Relaxed structures from a DFT study of P at the (11-21)[1-100] symmetric tilt grain boundary in hcp Ru

They can include metastable forms and reference structures, such as a clean host or a free molecule. Learned potentials proposed many of the starting structures, and made any amorphous part.

A slab (PRu159, net moment 1.5 μB), relaxed in r2SCAN with the first 28 atoms held:
160
Lattice="9.3673 0 0 -4.6836 8.9433 0 0 0 37.85" pbc="T T F"
Ru 1.324 0.808 16.659
Ru 6.008 0.808 16.659
Ru -1.018 5.279 16.659
Ru 3.666 5.279 16.659
Ru -0.171 2.824 17.26
Ru 4.512 2.824 17.26
Ru -2.513 7.295 17.26
Ru 2.17 7.295 17.26
Ru 3.639 0.375 17.881
Ru 8.323 0.375 17.881
Ru 1.298 4.847 17.881
Ru 5.981 4.847 17.881
Ru 2.342 2.521 18.608
Ru 7.025 2.521 18.608
Ru 0 6.993 18.608
Ru 4.683 6.993 18.608
Ru 1.017 0.392 19.326
Ru 5.701 0.392 19.326
Ru -1.324 4.863 19.326
Ru 3.359 4.863 19.326
Ru 0.151 2.844 19.934
Ru 4.834 2.844 19.934
Ru -2.191 7.316 19.934
Ru 2.492 7.316 19.934
Ru 3.34 0.829 20.549
Ru 8.024 0.829 20.549
Ru 0.998 5.301 20.549
Ru 5.682 5.301 20.549
Ru 6.066 4.053 6.482
Ru -0.98 8.514 6.496
Ru 3.729 8.536 6.489
P 1.258 3.996 6.751
Ru 6.823 1.605 7.041
Ru 2.115 1.676 7.038
Ru -0.167 6.079 7.043
Ru 4.527 6.136 7.064
Ru -0.983 3.653 7.636
Ru 3.781 3.691 7.608
Ru 1.376 8.141 7.607
Ru -3.278 8.161 7.613
Ru 4.492 1.213 8.215
Ru -2.51 5.698 8.218
Ru 2.18 5.696 8.22
Ru -0.191 1.193 8.255
Ru 6.012 3.262 8.896
Ru -0.981 7.716 8.907
Ru 3.692 7.742 8.929
Ru 1.334 3.243 8.977
Ru 2.14 0.826 9.532
Ru 6.815 0.825 9.541
Ru 4.489 5.299 9.54
Ru -0.201 5.296 9.557
Ru -0.976 2.843 10.198
Ru 3.704 2.848 10.189
Ru -3.315 7.314 10.194
Ru 1.369 7.317 10.198
Ru -0.199 0.408 10.849
Ru 4.483 0.396 10.833
Ru -2.541 4.876 10.838
Ru 2.146 4.884 10.841
Ru 1.364 2.43 11.515
Ru 6.046 2.436 11.501
Ru -0.979 6.902 11.495
Ru 3.707 6.913 11.501
Ru 6.83 0 12.13
Ru -0.194 4.468 12.13
Ru 4.488 4.468 12.126
Ru -2.533 8.938 12.135
Ru -0.984 2.031 12.771
Ru 3.703 2.032 12.762
Ru -3.323 6.502 12.764
Ru 1.363 6.503 12.767
Ru 2.148 4.065 13.415
Ru 6.829 4.064 13.412
Ru -0.197 8.534 13.408
Ru 4.49 8.534 13.413
Ru 1.365 1.622 14.062
Ru 6.048 1.62 14.064
Ru -0.977 6.091 14.064
Ru 3.707 6.092 14.065
Ru -0.199 3.651 14.715
Ru 4.484 3.651 14.714
Ru -2.542 8.122 14.714
Ru 2.143 8.123 14.717
Ru 3.701 1.199 15.353
Ru 8.384 1.199 15.355
Ru 1.359 5.671 15.353
Ru 6.043 5.668 15.355
Ru 2.177 3.227 15.995
Ru 6.861 3.226 15.996
Ru -0.165 7.699 15.995
Ru 4.519 7.698 15.997
Ru 2.49 3.248 21.213
Ru 7.174 3.248 21.212
Ru 0.148 7.72 21.212
Ru 4.832 7.72 21.213
Ru 0.962 1.221 21.85
Ru 5.645 1.222 21.85
Ru -1.38 5.693 21.85
Ru 3.303 5.693 21.85
Ru 0.177 3.672 22.487
Ru 4.861 3.672 22.487
Ru -2.165 8.143 22.487
Ru 2.519 8.143 22.487
Ru 3.298 1.64 23.141
Ru 7.982 1.64 23.141
Ru 0.957 6.112 23.141
Ru 5.64 6.112 23.141
Ru 2.517 4.081 23.789
Ru 7.201 4.081 23.789
Ru 0.175 8.552 23.789
Ru 4.859 8.552 23.789
Ru 0.957 2.053 24.435
Ru 5.641 2.053 24.435
Ru -1.385 6.524 24.435
Ru 3.299 6.524 24.435
Ru 2.515 0.02 25.076
Ru 7.198 0.02 25.076
Ru 0.173 4.492 25.076
Ru 4.857 4.492 25.076
Ru 3.3 2.455 25.716
Ru 7.983 2.456 25.716
Ru 0.958 6.927 25.716
Ru 5.642 6.927 25.716
Ru 0.176 0.423 26.352
Ru 4.86 0.423 26.352
Ru -2.165 4.895 26.352
Ru 2.518 4.895 26.352
Ru 0.956 2.869 27.009
Ru 5.639 2.869 27.009
Ru -1.386 7.34 27.009
Ru 3.298 7.34 27.009
Ru 2.519 0.831 27.65
Ru 7.203 0.83 27.65
Ru 0.178 5.302 27.65
Ru 4.861 5.302 27.65
Ru -1.39 3.28 28.303
Ru 3.294 3.28 28.303
Ru -3.732 7.751 28.303
Ru 0.952 7.751 28.303
Ru 0.162 1.25 28.927
Ru 4.846 1.25 28.927
Ru -2.179 5.722 28.927
Ru 2.504 5.722 28.927
Ru 0.976 3.681 29.625
Ru 5.66 3.681 29.625
Ru -1.366 8.153 29.625
Ru 3.318 8.153 29.625
Ru 2.541 1.669 30.234
Ru 7.225 1.669 30.234
Ru 0.2 6.141 30.233
Ru 4.883 6.141 30.234
Ru -1.375 4.093 30.792
Ru 3.309 4.093 30.792
Ru -3.717 8.565 30.792
Ru 0.967 8.565 30.792
Ru 0.183 2.039 31.358
Ru 4.867 2.039 31.358
Ru -2.159 6.51 31.358
Ru 2.525 6.511 31.358

A slab (PRu160, net moment 1.2 μB), relaxed in r2SCAN with the first 28 atoms held:
161
Lattice="9.3673 0 0 -4.6836 8.9433 0 0 0 37.85" pbc="T T F"
Ru 1.324 0.808 16.659
Ru 6.008 0.808 16.659
Ru -1.018 5.279 16.659
Ru 3.666 5.279 16.659
Ru -0.171 2.824 17.26
Ru 4.512 2.824 17.26
Ru -2.513 7.295 17.26
Ru 2.17 7.295 17.26
Ru 3.639 0.375 17.881
Ru 8.323 0.375 17.881
Ru 1.298 4.847 17.881
Ru 5.981 4.847 17.881
Ru 2.342 2.521 18.608
Ru 7.025 2.521 18.608
Ru 0 6.993 18.608
Ru 4.683 6.993 18.608
Ru 1.017 0.392 19.326
Ru 5.701 0.392 19.326
Ru -1.324 4.863 19.326
Ru 3.359 4.863 19.326
Ru 0.151 2.844 19.934
Ru 4.834 2.844 19.934
Ru -2.191 7.316 19.934
Ru 2.492 7.316 19.934
Ru 3.34 0.829 20.549
Ru 8.024 0.829 20.549
Ru 0.998 5.301 20.549
Ru 5.682 5.301 20.549
P -0.108 1.953 6.085
Ru 1.348 4.02 6.443
Ru 5.981 4.053 6.487
Ru -0.954 8.534 6.495
Ru 3.753 8.57 6.456
Ru 2.133 1.602 7.033
Ru 6.819 1.632 7.017
Ru 4.478 6.142 7.045
Ru -0.184 6.117 7.056
Ru -0.995 3.689 7.596
Ru 3.695 3.666 7.589
Ru -3.282 8.105 7.631
Ru 1.393 8.155 7.596
Ru 4.522 1.214 8.238
Ru -2.531 5.692 8.225
Ru 2.17 5.707 8.22
Ru -0.167 1.202 8.31
Ru 1.36 3.277 8.915
Ru 6.037 3.259 8.906
Ru -0.986 7.74 8.923
Ru 3.698 7.734 8.92
Ru 2.139 0.819 9.545
Ru 6.831 0.824 9.537
Ru 4.48 5.285 9.535
Ru -0.203 5.298 9.552
Ru -0.977 2.844 10.206
Ru 3.702 2.835 10.195
Ru -3.318 7.314 10.198
Ru 1.371 7.316 10.191
Ru 4.487 0.406 10.844
Ru -2.54 4.884 10.836
Ru 2.143 4.881 10.831
Ru -0.195 0.398 10.876
Ru 1.362 2.438 11.496
Ru 6.049 2.436 11.491
Ru -0.976 6.909 11.5
Ru 3.704 6.902 11.501
Ru -0.195 4.47 12.131
Ru 4.489 4.466 12.124
Ru -2.533 8.941 12.134
Ru 2.15 8.939 12.129
Ru -0.984 2.034 12.771
Ru 3.705 2.031 12.766
Ru -3.322 6.501 12.768
Ru 1.363 6.504 12.764
Ru 2.146 4.063 13.409
Ru 6.829 4.063 13.41
Ru -0.195 8.536 13.416
Ru 4.488 8.534 13.415
Ru 1.364 1.622 14.066
Ru 6.048 1.62 14.064
Ru -0.978 6.091 14.065
Ru 3.707 6.09 14.062
Ru 4.485 3.65 14.715
Ru -0.199 3.651 14.715
Ru -2.54 8.123 14.717
Ru 2.143 8.122 14.717
Ru 3.7 1.199 15.355
Ru 8.385 1.198 15.356
Ru 1.36 5.67 15.352
Ru 6.043 5.67 15.354
Ru 2.178 3.227 15.994
Ru 6.861 3.226 15.995
Ru -0.164 7.697 15.996
Ru 4.519 7.697 15.997
Ru 2.49 3.248 21.213
Ru 7.174 3.248 21.212
Ru 0.148 7.72 21.213
Ru 4.832 7.719 21.212
Ru 0.961 1.221 21.85
Ru 5.645 1.222 21.85
Ru 3.304 5.693 21.85
Ru -1.38 5.693 21.85
Ru 0.177 3.672 22.486
Ru 4.861 3.672 22.487
Ru -2.165 8.143 22.487
Ru 2.519 8.143 22.487
Ru 3.299 1.64 23.141
Ru 7.982 1.64 23.141
Ru 0.957 6.111 23.141
Ru 5.64 6.112 23.141
Ru 2.518 4.081 23.789
Ru 7.201 4.081 23.789
Ru 0.176 8.552 23.789
Ru 4.859 8.552 23.789
Ru 0.957 2.053 24.435
Ru 5.641 2.053 24.435
Ru -1.384 6.524 24.435
Ru 3.299 6.524 24.435
Ru 2.515 0.02 25.076
Ru 7.198 0.02 25.076
Ru 0.173 4.492 25.076
Ru 4.857 4.492 25.076
Ru 3.3 2.456 25.716
Ru 7.984 2.455 25.716
Ru 0.958 6.927 25.716
Ru 5.642 6.927 25.716
Ru 0.177 0.423 26.352
Ru 4.86 0.423 26.352
Ru -2.165 4.895 26.352
Ru 2.518 4.895 26.352
Ru 0.956 2.869 27.009
Ru 5.64 2.869 27.009
Ru -1.386 7.34 27.009
Ru 3.298 7.34 27.009
Ru 2.52 0.831 27.65
Ru 7.203 0.831 27.65
Ru 0.178 5.302 27.65
Ru 4.861 5.302 27.65
Ru -1.39 3.28 28.303
Ru 3.294 3.28 28.303
Ru -3.732 7.751 28.303
Ru 0.952 7.751 28.303
Ru 0.163 1.25 28.927
Ru 4.846 1.25 28.927
Ru -2.179 5.722 28.927
Ru 2.505 5.722 28.927
Ru 0.976 3.681 29.625
Ru 5.66 3.681 29.625
Ru -1.366 8.153 29.625
Ru 3.318 8.153 29.625
Ru 2.542 1.669 30.233
Ru 7.225 1.669 30.233
Ru 0.2 6.141 30.233
Ru 4.883 6.141 30.233
Ru -1.375 4.093 30.792
Ru 3.309 4.093 30.792
Ru -3.717 8.565 30.792
Ru 0.967 8.565 30.792
Ru 0.183 2.039 31.358
Ru 4.867 2.038 31.358
Ru -2.159 6.51 31.358
Ru 2.525 6.51 31.358
